Relaxed point defects in Ca3Al2Cu2S2O5 (I4/mmm)

Each is one defect in a periodic cell, named by the atoms that it adds and removes. Nearby atoms may have rearranged, and its site needn't be the most stable one. Unless it was free, the lattice is the bulk crystal's, which may come from another functional.

O in place of one Cu atom (Al18Ca27Cu17O46S18, charge -3), loosely relaxed in r2SCAN:
126
Lattice="11.1223 0 0 0 11.1223 0 5.5612 5.5612 12.7978" pbc="T T T"
O 7.49 0.047 0.014
O 11.11 0.055 0.008
O 7.477 3.688 0.012
O 11.108 3.689 0.009
O 7.64 7.434 0.019
O 10.95 7.421 0.013
Ca 1.843 1.875 0.1
Ca 5.634 1.866 0.076
Ca 9.296 5.528 0.098
Ca 9.299 9.327 0.076
Ca 9.298 1.871 0.202
Al 3.74 7.429 1.742
Al 3.742 3.696 1.76
Al 7.437 3.725 1.807
Al 11.156 3.726 1.817
Al 7.478 7.428 1.785
Al 11.119 7.426 1.777
Al 7.44 11.133 1.814
Al 11.158 11.134 1.808
Al 3.736 11.163 1.759
O 7.44 1.868 2.049
O 11.158 1.867 2.037
O 1.898 3.721 1.957
O 5.583 3.714 1.977
O 9.292 3.719 2.024
O 3.741 5.567 1.98
O 7.453 5.582 2.01
O 11.144 5.583 2
O 1.871 7.426 1.985
O 5.605 7.43 2
O 3.737 9.293 1.985
O 7.456 9.276 2.015
O 11.142 9.275 1.989
O 1.894 11.139 1.984
O 5.578 11.14 1.981
O 3.735 1.867 2.142
O 9.3 11.141 2.051
O 9.299 7.423 2.19
Ca 1.887 1.884 3.549
Ca 5.579 1.879 3.543
Ca 1.901 5.566 3.495
Ca 5.575 5.565 3.486
Ca 1.889 9.277 3.479
Ca 5.579 9.281 3.481
Ca 9.307 5.541 3.569
Ca 9.303 9.301 3.559
Ca 9.311 1.879 3.652
S 7.333 3.808 4.717
S 11.279 3.795 4.674
S 11.269 11.048 4.707
S 7.326 11.06 4.719
S 3.718 3.738 4.865
S 3.736 7.424 4.868
S 7.434 7.427 4.92
S 11.163 7.421 4.891
S 3.727 11.13 4.891
O 9.319 12.993 5.886
Cu 5.564 3.731 6.326
Cu 7.48 9.378 6.334
Cu 11.133 9.351 6.327
Cu 7.333 12.994 6.303
Cu 11.341 13.198 6.301
Cu 11.257 5.3 6.38
Cu 3.643 5.5 6.374
Cu 7.471 5.469 6.357
Cu 5.586 7.4 6.377
Cu 9.338 7.385 6.363
Cu 12.962 7.377 6.374
Cu 3.703 9.277 6.369
Cu 5.574 11.142 6.354
Cu 12.944 11.194 6.352
Cu 3.64 13.09 6.392
Cu 9.31 3.624 6.788
Cu 9.357 11.236 6.753
S 9.303 9.307 7.845
S 5.638 12.995 7.838
S 5.593 5.569 7.867
S 9.314 5.556 7.85
S 13.002 5.573 7.893
S 5.594 9.283 7.857
S 12.998 9.28 7.859
S 12.957 13.004 7.864
S 9.295 12.995 8.607
Ca 7.411 7.429 9.248
Ca 11.2 7.422 9.246
Ca 14.845 11.125 9.234
Ca 14.843 14.866 9.226
Ca 14.845 7.424 9.255
Ca 7.428 11.136 9.335
Ca 11.194 11.15 9.335
Ca 7.421 14.849 9.338
Ca 11.192 14.843 9.33
O 9.302 7.429 10.576
O 14.862 12.994 10.585
O 14.859 5.578 10.699
O 5.584 7.432 10.7
O 13.01 7.432 10.73
O 11.172 9.271 10.748
O 14.856 9.281 10.689
O 7.425 5.596 10.762
O 11.168 5.59 10.772
O 7.429 9.265 10.763
O 5.571 11.124 10.757
O 13.031 11.123 10.793
O 5.57 14.857 10.774
O 13.03 14.857 10.788
O 9.299 11.073 10.92
O 7.375 12.992 10.948
O 11.227 12.994 10.947
O 9.293 14.91 10.922
Al 5.563 5.601 11.03
Al 9.297 5.631 11.034
Al 13.032 5.599 11.033
Al 9.303 9.229 11.03
Al 5.561 9.263 11.03
Al 13.031 9.262 11.038
Al 9.302 12.991 10.993
Al 5.529 12.988 11.051
Al 13.072 12.99 11.052
Ca 11.131 11.154 12.739
Ca 7.468 14.824 12.749
Ca 11.135 14.825 12.728
O 9.294 5.759 12.794
O 9.313 9.101 12.792
Ca 7.466 11.152 12.759
O 9.306 12.993 12.791

O in place of one Cu atom (Al18Ca27Cu17O46S18, charge -2, atomic moments summing to 0.9 μB), loosely relaxed in r2SCAN:
126
Lattice="11.1223 0 0 0 11.1223 0 5.5612 5.5612 12.7978" pbc="T T T"
O 7.455 0.028 0.008
O 11.117 0.057 0.009
O 3.773 0.17 0.004
O 3.712 3.576 0.001
O 0.017 3.707 0.002
O 7.478 3.693 0.009
O 10.983 7.397 0.014
O 7.609 7.451 0.019
Ca 9.307 9.317 0.05
Ca 1.857 1.861 0.095
Ca 5.626 1.881 0.072
Ca 9.296 1.87 0.116
Ca 9.286 5.541 0.07
Al 3.741 7.428 1.735
Al 3.733 3.703 1.772
Al 7.439 3.727 1.795
Al 11.158 3.727 1.793
Al 7.471 7.433 1.786
Al 11.127 7.42 1.779
Al 7.44 11.133 1.796
Al 11.161 11.132 1.798
Al 3.748 11.158 1.77
O 11.161 1.871 2.049
O 1.886 3.719 2.027
O 5.582 3.718 1.977
O 9.299 3.722 2.022
O 3.734 5.569 1.991
O 7.453 5.582 2.016
O 11.147 5.574 2.046
O 1.875 7.424 1.994
O 5.601 7.43 2.005
O 3.744 9.29 1.989
O 11.145 9.273 1.993
O 1.899 11.138 1.988
O 9.299 11.138 2.046
O 3.735 1.869 2.133
O 7.441 1.867 2.055
O 7.455 9.283 2.053
O 5.59 11.143 2.052
O 9.3 7.423 2.17
Ca 5.578 1.892 3.543
Ca 1.893 5.57 3.512
Ca 5.57 5.569 3.487
Ca 1.894 9.272 3.476
Ca 5.585 9.274 3.497
Ca 9.308 9.288 3.548
Ca 1.888 1.874 3.55
Ca 9.311 1.88 3.57
Ca 9.303 5.551 3.558
S 7.325 3.817 4.743
S 11.277 11.03 4.731
S 11.25 3.794 4.828
S 7.366 11.063 4.843
S 3.708 3.729 4.872
S 3.734 7.424 4.874
S 7.434 7.426 4.912
S 11.164 7.42 4.902
S 3.736 11.134 4.891
O 9.337 12.983 5.808
Cu 11.145 9.333 6.346
Cu 7.34 13.024 6.283
Cu 11.326 13.105 6.3
Cu 5.547 3.749 6.356
Cu 3.631 5.492 6.377
Cu 7.453 5.505 6.362
Cu 11.285 5.455 6.392
Cu 5.557 7.381 6.379
Cu 9.332 7.395 6.381
Cu 12.994 7.406 6.397
Cu 3.711 9.277 6.376
Cu 7.42 9.287 6.379
Cu 5.541 11.149 6.384
Cu 12.98 11.161 6.367
Cu 3.643 13.093 6.399
Cu 9.391 3.65 6.589
Cu 9.269 11.197 6.567
S 9.302 5.544 7.839
S 9.305 9.311 7.838
S 5.635 13.001 7.846
S 5.592 5.571 7.887
S 13.019 5.578 7.918
S 5.576 9.275 7.88
S 13.001 9.286 7.88
S 12.972 12.996 7.867
S 9.297 13.001 8.531
Ca 14.844 11.128 9.25
Ca 14.848 14.866 9.241
Ca 7.42 7.422 9.259
Ca 11.192 7.424 9.255
Ca 14.846 7.42 9.266
Ca 7.427 11.139 9.332
Ca 11.178 11.148 9.329
Ca 11.189 14.843 9.32
Ca 7.432 14.852 9.338
O 9.304 7.429 10.599
O 14.861 12.995 10.61
O 11.167 5.588 10.745
O 14.859 5.583 10.73
O 5.585 7.431 10.715
O 7.431 9.267 10.736
O 14.858 9.278 10.712
O 5.573 11.126 10.744
O 7.435 5.594 10.777
O 13.009 7.434 10.75
O 11.165 9.271 10.764
O 13.025 11.127 10.792
O 5.574 14.856 10.779
O 13.025 14.855 10.772
O 9.297 11.082 10.886
O 7.383 12.993 10.917
O 11.216 12.993 10.914
O 9.298 14.901 10.899
Al 5.571 5.596 11.034
Al 9.306 5.623 11.037
Al 13.022 5.592 11.025
Al 9.294 9.238 11.031
Al 5.573 9.27 11.023
Al 13.026 9.269 11.038
Al 5.538 12.985 11.048
Al 9.301 12.992 10.97
Al 13.061 12.993 11.048
Ca 7.473 11.163 12.745
Ca 11.131 11.159 12.737
Ca 7.47 14.819 12.747
Ca 11.132 14.817 12.719
O 9.303 12.987 12.779

O in place of one Al atom (Al17Ca27Cu18O46S18, charge -5), loosely relaxed in r2SCAN:
126
Lattice="11.1223 0 0 0 11.1223 0 5.5612 5.5612 12.7978" pbc="T T T"
Ca 9.474 1.656 0.239
Ca 1.678 1.657 0.271
Ca 1.677 9.45 0.286
Ca 9.473 9.452 0.251
Al 3.713 3.723 1.726
Al 7.405 3.718 1.725
Al 11.122 3.84 1.7
Al 11.122 7.281 1.704
Al 3.715 7.397 1.725
Al 7.403 7.401 1.726
Al 3.84 11.12 1.705
Al 7.275 11.12 1.697
O 11.122 2.093 1.807
O 11.121 9.027 1.828
O 2.098 11.12 1.846
O 9.022 11.12 1.793
O 3.784 1.894 1.93
O 9.228 7.343 1.946
O 3.783 9.225 1.93
O 7.336 1.892 1.95
O 1.89 3.769 1.962
O 9.229 3.772 1.959
O 1.892 7.346 1.951
O 7.34 9.227 1.956
O 5.559 3.75 2.07
O 3.742 5.56 2.084
O 7.376 5.56 2.079
O 5.559 7.37 2.071
O 11.121 5.561 2.252
O 5.557 11.12 2.258
Ca 9.529 1.584 3.348
Ca 1.56 1.58 3.379
Ca 9.53 9.546 3.36
Ca 1.556 9.553 3.393
Ca 5.556 1.91 3.491
Ca 1.906 5.561 3.494
Ca 5.56 5.56 3.503
Ca 9.212 5.561 3.492
Ca 5.556 9.209 3.492
O 11.098 11.13 3.703
S 3.71 3.71 4.875
S 7.407 3.71 4.876
S 11.118 3.705 4.877
S 3.707 7.414 4.874
S 7.408 7.412 4.875
S 11.118 7.413 4.876
S 3.703 11.122 4.875
S 7.415 11.123 4.874
S 11.134 11.115 6.347
Cu 5.56 3.742 6.383
Cu 9.211 3.748 6.367
Cu 13.028 3.748 6.369
Cu 3.739 5.56 6.378
Cu 7.382 5.559 6.38
Cu 11.124 5.561 6.384
Cu 5.559 7.381 6.379
Cu 9.209 7.375 6.369
Cu 13.03 7.376 6.37
Cu 3.75 9.211 6.372
Cu 7.376 9.215 6.37
Cu 5.553 11.125 6.378
Cu 3.751 13.036 6.372
Cu 7.377 13.028 6.367
Cu 11.12 8.928 6.512
Cu 8.944 11.122 6.492
Cu 13.321 11.127 6.521
Cu 11.119 13.305 6.506
S 5.558 5.564 7.939
S 9.242 5.56 7.87
S 13.003 5.561 7.875
S 5.562 9.243 7.875
S 5.563 13.001 7.874
S 9.14 9.138 7.985
S 13.11 9.134 7.99
S 9.141 13.104 7.982
S 13.109 13.108 7.987
Ca 11.124 11.121 9.141
Ca 11.121 7.427 9.23
Ca 7.424 11.122 9.219
Ca 14.819 11.123 9.227
Ca 11.121 14.816 9.227
Ca 7.418 7.421 9.337
Ca 14.825 7.413 9.345
Ca 7.422 14.823 9.334
Ca 14.823 14.831 9.342
O 11.115 5.561 10.498
O 5.559 11.125 10.508
O 11.122 9.276 10.645
O 9.27 11.121 10.631
O 12.975 11.122 10.641
O 11.122 12.967 10.64
O 7.455 5.56 10.72
O 5.561 7.448 10.748
O 7.417 9.306 10.743
O 14.826 9.299 10.749
O 7.42 12.94 10.744
O 5.562 14.793 10.729
O 9.302 14.82 10.749
O 12.939 14.826 10.745
O 14.793 5.56 10.766
O 9.299 7.423 10.751
O 12.942 7.417 10.751
O 14.824 12.946 10.751
Al 5.574 5.555 10.996
Al 9.314 5.56 10.997
Al 12.917 5.56 11.006
Al 5.562 9.317 11.001
Al 9.273 9.277 10.969
Al 12.969 9.273 10.972
Al 5.563 12.932 10.997
Al 9.275 12.967 10.968
Al 12.966 12.971 10.971
O 5.587 5.55 12.714
O 9.568 5.56 12.736
O 12.622 5.557 12.737
Ca 11.111 7.499 12.73
O 9.375 9.396 12.742
O 12.861 9.388 12.744
O 5.561 9.598 12.737
Ca 7.492 11.126 12.695
Ca 14.749 11.127 12.704
O 5.562 12.666 12.736
O 9.38 12.848 12.741
O 12.857 12.858 12.743
Ca 11.109 14.743 12.725
Ca 11.123 11.12 12.758

O in place of one Al atom (Al17Ca27Cu18O46S18, charge -4, atomic moments summing to 0.8 μB), loosely relaxed in r2SCAN:
126
Lattice="11.1223 0 0 0 11.1223 0 5.5612 5.5612 12.7978" pbc="T T T"
Ca 9.48 1.648 0.234
Ca 9.479 9.461 0.242
Ca 1.67 1.652 0.258
Ca 1.669 9.459 0.267
Al 3.717 3.724 1.736
Al 7.403 3.719 1.735
Al 11.122 3.831 1.711
Al 11.122 7.29 1.713
Al 3.719 7.396 1.736
Al 7.401 7.401 1.735
Al 3.83 11.122 1.715
Al 7.287 11.121 1.708
O 11.123 2.081 1.838
O 9.037 11.12 1.826
O 11.123 9.038 1.852
O 2.085 11.12 1.864
O 3.767 1.894 1.967
O 7.351 1.891 1.98
O 1.89 3.763 1.984
O 9.23 3.763 1.983
O 1.891 7.355 1.977
O 9.228 7.356 1.976
O 3.767 9.226 1.965
O 7.352 9.229 1.983
O 5.56 3.743 2.076
O 3.74 5.56 2.088
O 7.381 5.56 2.081
O 5.559 7.377 2.079
O 11.121 5.561 2.236
O 5.557 11.121 2.24
Ca 1.645 1.653 3.349
Ca 9.462 1.654 3.331
Ca 9.462 9.47 3.337
Ca 1.644 9.471 3.356
Ca 5.558 1.901 3.503
Ca 1.898 5.561 3.504
Ca 5.561 5.56 3.51
Ca 9.22 5.56 3.503
Ca 5.557 9.219 3.504
O 11.109 11.126 3.666
S 3.704 3.705 4.887
S 7.412 3.706 4.887
S 11.12 3.678 4.898
S 3.702 7.418 4.886
S 7.412 7.416 4.889
S 11.118 7.436 4.897
S 3.683 11.122 4.9
S 7.44 11.123 4.895
S 11.125 11.117 5.768
Cu 5.557 3.732 6.391
Cu 9.233 3.73 6.366
Cu 13.008 3.736 6.365
Cu 3.73 5.56 6.386
Cu 7.388 5.557 6.388
Cu 11.124 5.559 6.37
Cu 5.556 7.388 6.386
Cu 9.229 7.385 6.369
Cu 13.009 7.383 6.366
Cu 3.733 9.231 6.371
Cu 7.381 9.236 6.365
Cu 5.556 11.127 6.369
Cu 3.732 13.015 6.368
Cu 7.383 13.01 6.363
Cu 11.121 9.024 6.565
Cu 9.029 11.122 6.56
Cu 13.216 11.122 6.569
Cu 11.122 13.209 6.566
S 5.557 5.563 7.936
S 9.25 5.558 7.867
S 12.995 5.559 7.872
S 5.559 9.25 7.87
S 5.559 12.995 7.87
S 9.187 9.188 7.966
S 13.057 9.185 7.969
S 9.188 13.055 7.965
S 13.058 13.058 7.968
Ca 11.12 7.425 9.233
Ca 7.421 11.122 9.227
Ca 11.124 11.121 9.184
Ca 14.82 11.123 9.231
Ca 11.12 14.82 9.231
Ca 7.424 7.429 9.321
Ca 14.818 7.422 9.327
Ca 7.428 14.817 9.319
Ca 14.816 14.823 9.325
O 11.116 5.562 10.522
O 5.558 11.124 10.529
O 7.453 5.561 10.706
O 14.794 5.561 10.744
O 5.561 7.449 10.731
O 9.298 7.425 10.741
O 12.943 7.42 10.739
O 7.419 9.304 10.737
O 11.122 9.279 10.661
O 14.824 9.299 10.738
O 9.275 11.122 10.651
O 12.97 11.122 10.659
O 7.421 12.942 10.738
O 14.822 12.948 10.74
O 11.121 12.966 10.656
O 5.561 14.794 10.715
O 9.301 14.82 10.741
O 12.941 14.825 10.735
Al 5.572 5.557 10.977
Al 9.308 5.561 10.996
Al 12.927 5.561 11.003
Al 5.561 9.311 10.999
Al 9.271 9.274 10.981
Al 12.972 9.271 10.983
Al 5.561 12.937 10.997
Al 9.272 12.971 10.981
Al 12.97 12.974 10.982
O 5.583 5.552 12.699
O 9.543 5.562 12.743
O 12.658 5.56 12.743
Ca 11.115 7.49 12.725
O 5.559 9.567 12.742
Ca 7.484 11.125 12.701
Ca 14.757 11.125 12.709
O 5.56 12.692 12.742
Ca 11.113 14.754 12.72
O 9.366 9.38 12.753
O 12.874 9.373 12.754
Ca 11.125 11.121 12.776
O 9.37 12.864 12.753
O 12.869 12.873 12.753

S in place of one Ca atom (Al18Ca26Cu18O45S19, charge +2), relaxed in r2SCAN:
126
Lattice="11.1223 0 0 0 11.1223 0 5.5612 5.5612 12.7978" pbc="T T T"
O 11.002 0.146 0.004
O 7.417 3.721 0.004
O 3.571 3.836 0.004
O 11.103 7.403 0.003
O 0.164 3.549 0.051
Ca 5.585 9.244 0.099
Al 3.794 3.696 1.749
Al 11.135 11.036 1.749
Al 3.715 11.114 1.735
O 3.795 1.855 1.784
Al 7.423 3.697 1.772
Al 11.037 3.793 1.755
Al 3.689 7.391 1.776
Al 7.455 7.375 1.775
Al 11.131 7.403 1.771
O 1.852 11.034 1.792
Al 7.437 11.142 1.777
O 5.572 7.366 2.003
O 7.465 9.26 2.006
O 11.084 9.252 2.045
O 7.384 1.862 2.083
O 9.3 3.621 2.055
O 5.576 3.746 2.053
O 3.613 5.518 2.099
O 7.458 5.531 2.095
O 11.207 5.529 2.063
O 1.844 7.445 2.078
O 9.299 7.371 2.1
O 3.74 9.244 2.072
O 5.584 11.089 2.072
O 9.314 11.219 2.099
O 11.32 1.873 2.388
O 1.841 3.514 2.389
S 1.52 2.194 3.304
Ca 5.506 1.835 3.499
Ca 5.562 5.559 3.53
Ca 9.266 5.562 3.549
Ca 1.874 9.32 3.5
Ca 5.574 9.254 3.52
Ca 9.274 9.267 3.53
Ca 9.193 1.839 3.622
Ca 1.871 5.636 3.622
S 3.705 3.707 4.939
S 7.417 3.704 4.942
S 3.72 7.424 4.917
S 7.41 7.417 4.902
S 11.127 7.41 4.943
S 3.699 11.128 4.896
S 7.404 11.112 4.918
S 11.122 11.128 4.936
S 11.094 3.737 5.015
Cu 5.54 3.71 6.386
Cu 9.238 3.71 6.444
Cu 12.967 3.739 6.414
Cu 3.719 5.587 6.387
Cu 7.395 5.581 6.409
Cu 5.563 7.419 6.42
Cu 9.246 7.438 6.411
Cu 12.987 7.459 6.424
Cu 3.706 9.292 6.366
Cu 7.403 9.265 6.414
Cu 11.121 9.284 6.379
Cu 5.53 11.123 6.364
Cu 9.247 11.106 6.386
Cu 12.976 11.133 6.359
Cu 3.694 12.969 6.359
Cu 7.378 12.97 6.422
Cu 11.085 12.991 6.418
Cu 11.123 5.59 6.452
S 5.57 5.554 7.897
S 9.265 5.566 7.891
S 12.993 5.579 7.881
S 5.553 9.276 7.884
S 9.276 9.259 7.897
S 12.983 9.278 7.896
S 5.553 12.968 7.893
S 9.249 12.96 7.881
S 12.974 12.977 7.863
Ca 14.837 7.428 9.25
Ca 7.402 11.114 9.247
Ca 7.428 7.405 9.267
Ca 11.118 7.435 9.29
Ca 11.123 11.117 9.265
Ca 14.853 11.098 9.264
Ca 7.394 14.834 9.29
Ca 11.146 14.806 9.269
Ca 14.838 14.831 9.267
O 11.149 5.554 10.663
O 14.814 5.581 10.71
O 5.573 7.407 10.683
O 12.976 7.431 10.748
O 7.426 9.259 10.684
O 9.251 11.141 10.706
O 12.998 11.11 10.725
O 7.399 12.976 10.749
O 14.843 12.954 10.72
O 9.275 14.803 10.659
O 7.429 5.555 10.823
O 9.277 7.402 10.827
O 11.104 9.29 10.786
O 14.857 9.257 10.831
O 5.573 11.094 10.824
O 11.139 12.954 10.76
O 5.542 14.849 10.793
O 13 14.816 10.759
Al 9.318 5.511 10.996
Al 12.97 5.55 10.996
Al 5.546 5.577 11.025
Al 5.602 9.229 11.047
Al 9.255 9.287 11.024
Al 12.965 9.27 11.028
Al 5.559 12.985 11.026
Al 9.281 12.984 10.995
Al 12.982 12.973 11.005
Ca 14.749 7.388 12.63
Ca 7.443 11.201 12.626
Ca 14.783 11.168 12.645
Ca 7.525 7.306 12.683
Ca 11.138 11.138 12.749
O 12.988 5.589 12.787
Ca 11.126 7.353 12.791
O 13.037 12.921 12.79
O 9.243 12.966 12.787
Ca 7.476 14.826 12.794
Ca 14.816 14.814 12.758
O 9.406 16.54 12.759

S in place of one Ca atom (Al18Ca26Cu18O45S19, charge -2), loosely relaxed in r2SCAN:
126
Lattice="11.1223 0 0 0 11.1223 0 5.5612 5.5612 12.7978" pbc="T T T"
O 7.422 3.773 0.002
Ca 9.251 5.604 0.013
O 3.774 7.422 0.003
O 7.381 7.376 0.013
Ca 5.608 9.247 0.016
Ca 9.222 9.218 0.034
Ca 5.566 1.877 0.057
Ca 1.88 5.569 0.055
Ca 5.557 5.553 0.074
Ca 1.898 1.892 0.15
O 11.045 1.908 1.433
O 1.911 11.04 1.436
Al 11.137 3.736 1.663
Al 3.74 11.133 1.661
Al 11.142 11.139 1.687
O 3.786 1.848 1.837
Al 3.696 3.691 1.759
Al 7.435 3.72 1.787
O 1.853 3.783 1.833
Al 3.723 7.432 1.788
Al 7.414 7.409 1.799
Al 11.144 7.426 1.785
Al 7.43 11.14 1.784
O 7.428 1.879 2.025
O 1.882 7.424 2.029
O 9.268 7.423 2.031
O 7.427 9.263 2.032
O 5.575 3.727 2.075
O 9.29 3.742 2.078
O 3.729 5.571 2.071
O 7.422 5.569 2.092
O 11.13 5.598 2.135
O 5.573 7.419 2.089
O 3.744 9.288 2.08
O 11.13 9.254 2.121
O 5.602 11.123 2.137
O 9.257 11.124 2.121
Ca 9.361 1.88 3.445
Ca 1.883 9.355 3.45
Ca 5.498 1.853 3.496
Ca 1.856 5.492 3.497
Ca 5.555 5.554 3.539
Ca 9.297 5.562 3.536
Ca 5.564 9.29 3.539
Ca 9.292 9.285 3.519
S 11.914 11.916 3.793
S 3.708 3.704 4.874
S 7.414 3.727 4.893
S 3.729 7.41 4.893
S 7.433 7.43 4.903
S 11.143 7.418 4.9
S 7.422 11.142 4.9
S 11.079 3.718 4.978
S 3.722 11.077 4.977
S 11.062 11.051 5.463
Cu 12.986 3.674 6.307
Cu 3.679 12.98 6.311
Cu 5.525 3.717 6.381
Cu 9.234 3.776 6.418
Cu 3.723 5.522 6.38
Cu 7.396 5.562 6.41
Cu 11.128 5.57 6.414
Cu 5.565 7.395 6.409
Cu 9.255 7.395 6.406
Cu 13.055 7.354 6.371
Cu 3.778 9.231 6.418
Cu 7.398 9.251 6.407
Cu 5.577 11.121 6.411
Cu 7.36 13.051 6.371
Cu 11.218 9.024 6.557
Cu 13.114 11.074 6.594
Cu 9.032 11.215 6.554
Cu 11.08 13.108 6.595
S 12.996 5.548 7.877
S 5.58 5.578 7.921
S 9.244 5.61 7.941
S 5.613 9.24 7.942
S 9.293 9.291 7.879
S 5.553 12.99 7.877
S 13.012 13.008 7.94
S 13.053 9.2 7.975
S 9.206 13.049 7.975
Ca 11.161 7.425 9.278
Ca 14.846 7.425 9.282
Ca 11.142 11.135 9.274
Ca 14.837 11.144 9.259
Ca 7.428 11.155 9.282
Ca 7.425 14.846 9.283
Ca 11.152 14.837 9.259
Ca 14.822 14.821 9.26
Ca 7.412 7.411 9.379
O 11.178 5.571 10.589
O 14.812 5.567 10.63
O 5.572 11.175 10.589
O 5.568 14.809 10.631
O 11.144 9.282 10.696
O 14.84 9.295 10.706
O 9.288 11.141 10.698
O 12.987 11.135 10.72
O 11.137 12.984 10.72
O 9.298 14.837 10.702
O 9.301 7.425 10.758
O 12.998 7.434 10.796
O 7.429 9.295 10.761
O 7.437 12.995 10.791
O 14.826 12.98 10.793
O 12.983 14.821 10.792
O 7.426 5.548 10.867
O 5.547 7.423 10.866
Al 5.529 5.526 11.024
Al 9.339 5.56 11.003
Al 12.984 5.565 11.003
Al 5.564 9.337 11.003
Al 9.297 9.294 11.017
Al 12.989 9.291 11.015
Al 5.569 12.981 11.005
Al 9.292 12.987 11.016
Al 12.972 12.969 11.027
Ca 14.852 7.38 12.725
O 16.616 9.634 12.727
Ca 7.386 14.849 12.722
O 16.419 16.416 12.741
O 9.638 16.609 12.725
O 12.984 5.565 12.79
O 9.375 9.373 12.775
O 5.569 12.98 12.792

S in place of one Ca atom (Al18Ca26Cu18O45S19, charge -4), loosely relaxed in r2SCAN:
126
Lattice="11.1223 0 0 0 11.1223 0 5.5612 5.5612 12.7978" pbc="T T T"
Ca 5.588 1.856 0.026
O 7.433 3.721 0.025
O 3.834 7.411 0.013
O 7.4 7.412 0.041
O 11.101 7.416 0.013
Ca 5.625 9.239 0.012
O 7.429 11.109 0.025
Ca 2.059 1.855 0.092
Ca 9.231 5.62 0.111
Ca 9.231 9.208 0.13
O 11.107 1.856 0.969
O 1.944 10.978 1.55
Al 11.196 3.585 1.638
O 1.937 3.849 1.575
Al 11.201 11.246 1.639
Al 3.765 3.724 1.711
Al 3.769 11.105 1.704
O 3.839 1.853 1.802
Al 7.467 3.679 1.819
Al 3.755 7.415 1.796
Al 7.447 7.411 1.835
Al 11.155 7.415 1.819
Al 7.463 11.151 1.82
O 1.897 7.416 2.019
O 9.288 7.416 2.049
O 7.404 1.855 2.099
O 9.332 3.626 2.126
O 5.618 3.738 2.128
O 7.495 5.547 2.081
O 3.777 5.581 2.112
O 5.626 7.412 2.115
O 3.783 9.25 2.108
O 7.491 9.28 2.075
O 5.62 11.093 2.137
O 9.326 11.201 2.124
O 11.141 5.577 2.175
O 11.141 9.257 2.173
S 11.991 1.826 3.391
Ca 5.491 1.855 3.512
Ca 1.867 5.499 3.473
Ca 1.869 9.338 3.465
Ca 5.591 5.55 3.562
Ca 9.345 5.519 3.575
Ca 5.591 9.277 3.564
Ca 9.343 9.308 3.577
Ca 9.328 1.852 3.681
S 3.793 3.761 4.917
S 3.726 7.418 4.91
S 7.445 7.412 4.927
S 11.146 7.414 4.931
S 3.792 11.07 4.92
S 7.385 3.715 4.963
S 7.38 11.11 4.965
Cu 12.877 3.029 5.115
Cu 12.869 11.766 5.163
S 10.889 3.96 5.314
S 10.874 10.859 5.334
Cu 3.637 5.527 6.417
Cu 7.393 5.575 6.44
Cu 5.51 7.412 6.422
Cu 9.257 7.411 6.437
Cu 13.013 7.41 6.398
Cu 7.388 9.239 6.439
Cu 3.634 9.307 6.424
Cu 7.331 12.977 6.396
Cu 5.501 3.722 6.494
Cu 5.5 11.109 6.493
Cu 3.564 12.982 6.467
Cu 11.128 12.979 6.576
Cu 9.101 3.682 6.658
Cu 11.138 5.724 6.668
Cu 11.139 9.087 6.676
Cu 9.077 11.133 6.67
S 5.581 5.596 7.944
S 5.58 9.232 7.945
S 5.535 12.977 7.897
S 13.03 5.582 7.955
S 13.028 9.239 7.965
S 9.197 12.973 8.035
S 12.978 12.973 7.987
S 9.184 5.63 8.056
S 9.182 9.189 8.063
Ca 11.177 11.129 9.232
Ca 11.177 14.818 9.232
Ca 11.183 7.414 9.289
Ca 14.814 7.414 9.265
Ca 7.424 11.124 9.304
Ca 14.784 11.13 9.252
Ca 7.426 14.826 9.302
Ca 14.784 14.82 9.254
Ca 7.403 7.412 9.418
O 11.18 5.549 10.627
O 11.178 9.28 10.642
O 5.561 11.167 10.57
O 5.565 14.785 10.573
O 14.815 5.562 10.687
O 14.818 9.268 10.691
O 9.302 11.137 10.7
O 11.154 12.973 10.744
O 9.303 14.812 10.703
O 5.534 7.413 10.813
O 12.988 7.414 10.849
O 12.98 11.128 10.821
O 7.433 12.975 10.846
O 14.817 12.975 10.785
O 12.978 14.82 10.821
O 7.434 5.535 10.902
O 9.309 7.414 10.855
O 7.431 9.291 10.898
Al 5.527 5.505 11.046
Al 9.348 5.529 11.008
Al 12.99 5.546 11.022
Al 5.528 9.324 11.049
Al 9.342 9.299 11.008
Al 12.993 9.279 11.023
Al 5.544 12.974 11.009
Al 9.305 12.974 11.021
Al 12.987 12.975 11.037
Ca 14.753 7.404 12.696
O 16.519 9.735 12.747
O 16.508 16.225 12.745
O 9.615 16.57 12.75
O 9.59 9.387 12.753
Ca 7.381 11.124 12.777
Ca 11.183 11.145 12.796
Ca 7.369 14.823 12.764
